Relaxed structures: Fm-3m ZrN(100) on C2/m Lu2Si2O7(110)

7 cells of ZrN(100) on 3 of Lu2Si2O7(110), with [001] along [001]; the film is strained by +3.2% and +1.6% in the plane and −0.6% along its normal. The learned potential PET-MAD placed the film on the substrate, for up to three pairs of terminations. DFT then relaxed up to 6 Å on each side of the interface, with the rest of the substrate held and the rest of the film rigid, and the same atoms of each slab alone.

The interface (24 Lu, 42 N, 84 O, 24 Si and 42 Zr atoms), relaxed in r2SCAN+rVV10:
216
Lattice="4.6994 0 0 -2.113 16.3789 0 0 0 48" pbc="T T F"
O 4.308 2.679 7.215
O 3.603 8.139 7.215
O 2.899 13.599 7.215
O 2.757 0.365 7.47
O 2.053 5.825 7.47
O 1.348 11.284 7.47
Lu 1.102 3.997 7.872
Lu 0.398 9.456 7.872
Lu -0.306 14.916 7.872
Si 3.464 1.651 8.13
Si 2.76 7.111 8.13
Si 2.055 12.57 8.13
O 2.347 2.632 8.89
O 1.642 8.091 8.89
O 0.938 13.551 8.89
O 4.422 1.124 9.38
O 3.717 6.584 9.38
O 3.013 12.043 9.38
O 0.413 4.348 9.822
O -0.292 9.807 9.822
O -0.996 15.267 9.822
Si 0.24 0.084 10.514
Si -0.464 5.544 10.514
Si -1.168 11.004 10.514
Lu 1.858 2.991 10.981
Lu 1.154 8.451 10.981
Lu 0.449 13.911 10.981
O 2.993 4.867 11.307
O 2.288 10.327 11.307
O 1.584 15.786 11.307
O 1.148 0.999 11.51
O 0.444 6.459 11.51
O -0.261 11.918 11.51
O 3.281 2.264 12.591
O 0.716 3.923 12.61
O 2.577 7.723 12.591
O 0.012 9.383 12.61
O 1.872 13.183 12.591
O -0.692 14.842 12.61
Lu 2.586 0.255 13.028
Lu 1.882 5.715 13.028
Lu 1.178 11.174 13.028
Si 4.208 3.274 13.476
Si 3.504 8.733 13.476
Si 2.8 14.193 13.476
O 3.281 4.406 14.198
O 2.577 9.866 14.198
O 1.872 15.325 14.198
O 0.237 2.402 14.638
O -0.468 7.862 14.638
O -1.172 13.322 14.638
O 1.892 0.399 15.078
O 1.187 5.858 15.078
O 0.483 11.318 15.078
Si 0.964 1.531 15.8
Si 0.26 6.991 15.8
Si -0.444 12.45 15.8
Lu 2.586 4.549 16.248
Lu 1.882 10.009 16.248
Lu 1.178 15.469 16.248
O 4.456 0.881 16.666
O 1.892 2.541 16.685
O 3.752 6.341 16.666
O 1.187 8.001 16.685
O 3.048 11.801 16.666
O 0.483 13.46 16.685
O 3.985 3.792 17.832
O 3.281 9.252 17.832
O 2.577 14.711 17.832
O 1.421 5.452 17.851
O 0.716 10.912 17.851
O 0.012 16.371 17.851
Lu 3.291 1.784 18.269
Lu 2.586 7.244 18.269
Lu 1.882 12.703 18.269
Si 0.213 4.802 18.717
Si -0.491 10.262 18.717
Si -1.195 15.722 18.717
O -0.01 0.475 19.439
O -0.714 5.935 19.439
O -1.418 11.394 19.439
O 0.941 3.931 19.879
O 0.237 9.391 19.879
O -0.468 14.85 19.879
O 2.596 1.927 20.319
O 1.892 7.387 20.319
O 1.187 12.846 20.319
Si 1.669 3.06 21.041
Si 0.964 8.519 21.041
Si 0.26 13.979 21.041
Lu 3.995 0.618 21.489
Lu 3.291 6.078 21.489
Lu 2.586 11.538 21.489
O 0.461 2.41 21.907
O 2.596 4.07 21.926
O -0.243 7.87 21.907
O 1.892 9.529 21.926
O -0.947 13.329 21.907
O 1.187 14.989 21.926
O -1.418 16.239 22.923
O -0.008 5.325 23.031
O 2.874 1.505 23.135
O 2.139 6.972 23.114
O -0.686 10.794 23.063
O 1.451 12.416 23.212
Lu 3.336 8.772 23.443
Lu 4.015 3.325 23.512
Lu 2.592 14.258 23.572
Si 1.621 0.796 23.87
Si 0.936 6.282 23.962
Si 0.196 11.776 24.029
O 0.755 1.943 24.645
O 0.032 7.406 24.717
O -0.741 12.921 24.72
O 0.051 16.064 24.909
O 1.664 5.244 24.994
O 0.798 10.837 25.245
O 2.794 9.095 25.431
O 3.566 3.568 25.651
O 1.953 14.596 25.722
Si 2.493 4.647 26.264
Si 1.785 10.065 26.27
Si 0.817 15.64 26.29
Lu 0.208 2.173 26.652
Lu -0.78 7.849 26.695
Lu -1.427 13.15 26.801
O 3.465 0.653 26.975
O 3.234 5.867 27.042
O 0.986 8.933 27.137
O 2.788 11.037 27.091
O 1.421 3.823 27.153
O -0.358 14.975 27.191
N 3.48 8.344 29.049
N 0.979 1.36 29.065
N 3.474 3.659 29.245
N -1.201 13.037 29.16
Zr 3.332 1.257 29.317
Zr 1.099 3.746 29.342
N 1.081 6.035 29.287
Zr 3.438 5.959 29.326
Zr 1.137 8.395 29.326
Zr -1.229 10.72 29.279
Zr -1.12 15.398 29.291
N 1.085 10.716 29.376
Zr 1.128 13.063 29.378
N 1.271 15.384 29.375
Zr 1.015 1.342 31.523
N 3.369 1.347 31.498
N 1.065 3.688 31.528
Zr 3.424 3.671 31.544
N 3.442 6.016 31.519
N 1.118 8.36 31.509
Zr 3.468 8.365 31.515
N -1.216 10.706 31.48
Zr -1.185 13.042 31.537
N 1.175 13.044 31.508
N -1.129 15.384 31.488
Zr 1.086 6.028 31.559
Zr 1.13 10.709 31.57
Zr 1.231 15.39 31.579
N 1.018 1.344 33.786
Zr 3.367 1.344 33.786
Zr 1.051 3.684 33.786
N 3.401 3.684 33.786
N 1.085 6.024 33.786
Zr 3.435 6.024 33.786
Zr 1.119 8.364 33.786
N 3.469 8.364 33.786
Zr -1.197 10.704 33.786
N 1.153 10.704 33.786
N -1.163 13.044 33.786
Zr 1.187 13.044 33.786
Zr -1.129 15.383 33.786
N 1.221 15.383 33.786
Zr 1.018 1.344 36.063
N 3.367 1.344 36.063
N 1.051 3.684 36.063
Zr 3.401 3.684 36.063
Zr 1.085 6.024 36.063
N 3.435 6.024 36.063
N 1.119 8.364 36.063
Zr 3.469 8.364 36.063
N -1.197 10.704 36.063
Zr 1.153 10.704 36.063
Zr -1.163 13.044 36.063
N 1.187 13.044 36.063
N -1.129 15.383 36.063
Zr 1.221 15.383 36.063
Zr 3.367 1.344 38.323
Zr 1.051 3.684 38.323
Zr 3.435 6.024 38.323
Zr 1.119 8.364 38.323
Zr -1.197 10.703 38.323
Zr 1.187 13.043 38.323
Zr -1.129 15.383 38.323
N 1.018 1.343 38.359
N 3.402 3.682 38.359
N 1.086 6.022 38.359
N 3.469 8.362 38.359
N 1.153 10.702 38.359
N -1.163 13.042 38.359
N 1.221 15.382 38.359
Zr 1.018 1.343 40.491
Zr 3.401 3.683 40.491
Zr 1.085 6.023 40.491
Zr 3.469 8.363 40.491
Zr 1.153 10.703 40.491
Zr -1.163 13.042 40.491
Zr 1.221 15.382 40.491
N 3.368 1.343 40.668
N 1.052 3.683 40.668
N 3.436 6.023 40.668
N 1.12 8.363 40.668
N -1.196 10.703 40.668
N 1.187 13.042 40.668
N -1.128 15.382 40.668

The strained slab of Fm-3m ZrN(100) alone (42 N and 42 Zr atoms), relaxed in r2SCAN+rVV10:
84
Lattice="4.6994 0 0 -2.113 16.3789 0 0 0 25.6" pbc="T T F"
N 1.02 1.351 7.105
N 3.404 3.691 7.105
N 1.088 6.031 7.105
N 3.471 8.371 7.105
N 1.156 10.711 7.104
N -1.161 13.05 7.105
N 1.224 15.39 7.105
Zr 3.37 1.351 7.257
Zr 1.055 3.691 7.257
Zr 3.437 6.031 7.257
Zr 1.122 8.371 7.257
Zr -1.194 10.711 7.257
Zr 1.19 13.05 7.257
Zr -1.127 15.391 7.257
Zr 1.021 1.352 9.434
N 3.37 1.351 9.375
N 1.054 3.691 9.375
Zr 3.404 3.691 9.434
Zr 1.088 6.031 9.434
N 3.438 6.031 9.375
N 1.122 8.371 9.376
Zr 3.472 8.371 9.434
N -1.194 10.711 9.376
Zr 1.156 10.711 9.434
Zr -1.16 13.05 9.434
N 1.19 13.051 9.375
N -1.127 15.39 9.375
Zr 1.223 15.391 9.434
N 1.02 1.351 11.662
Zr 3.37 1.351 11.662
Zr 1.054 3.691 11.662
N 3.404 3.691 11.662
N 1.088 6.031 11.662
Zr 3.438 6.031 11.662
Zr 1.122 8.371 11.662
N 3.472 8.371 11.662
Zr -1.194 10.711 11.662
N 1.156 10.711 11.662
N -1.16 13.051 11.662
Zr 1.19 13.051 11.662
Zr -1.126 15.391 11.662
N 1.223 15.391 11.662
Zr 1.02 1.351 13.939
N 3.37 1.351 13.939
N 1.054 3.691 13.939
Zr 3.404 3.691 13.939
Zr 1.088 6.031 13.939
N 3.438 6.031 13.939
N 1.122 8.371 13.939
Zr 3.472 8.371 13.939
N -1.194 10.711 13.939
Zr 1.156 10.711 13.939
Zr -1.16 13.051 13.939
N 1.19 13.051 13.939
N -1.126 15.391 13.939
Zr 1.223 15.391 13.939
N 1.021 1.35 16.235
Zr 3.37 1.351 16.199
Zr 1.054 3.691 16.199
N 3.404 3.69 16.235
N 1.089 6.029 16.235
Zr 3.438 6.031 16.199
Zr 1.122 8.371 16.199
N 3.472 8.369 16.235
Zr -1.194 10.71 16.199
N 1.156 10.709 16.235
N -1.16 13.049 16.235
Zr 1.19 13.05 16.199
Zr -1.126 15.39 16.199
N 1.224 15.389 16.235
Zr 1.021 1.351 18.367
Zr 3.404 3.69 18.367
Zr 1.088 6.03 18.367
Zr 3.472 8.37 18.367
Zr 1.156 10.71 18.367
Zr -1.16 13.05 18.367
Zr 1.224 15.389 18.367
N 3.371 1.35 18.544
N 1.055 3.69 18.544
N 3.439 6.03 18.544
N 1.123 8.37 18.544
N -1.193 10.71 18.544
N 1.19 13.05 18.544
N -1.126 15.389 18.544
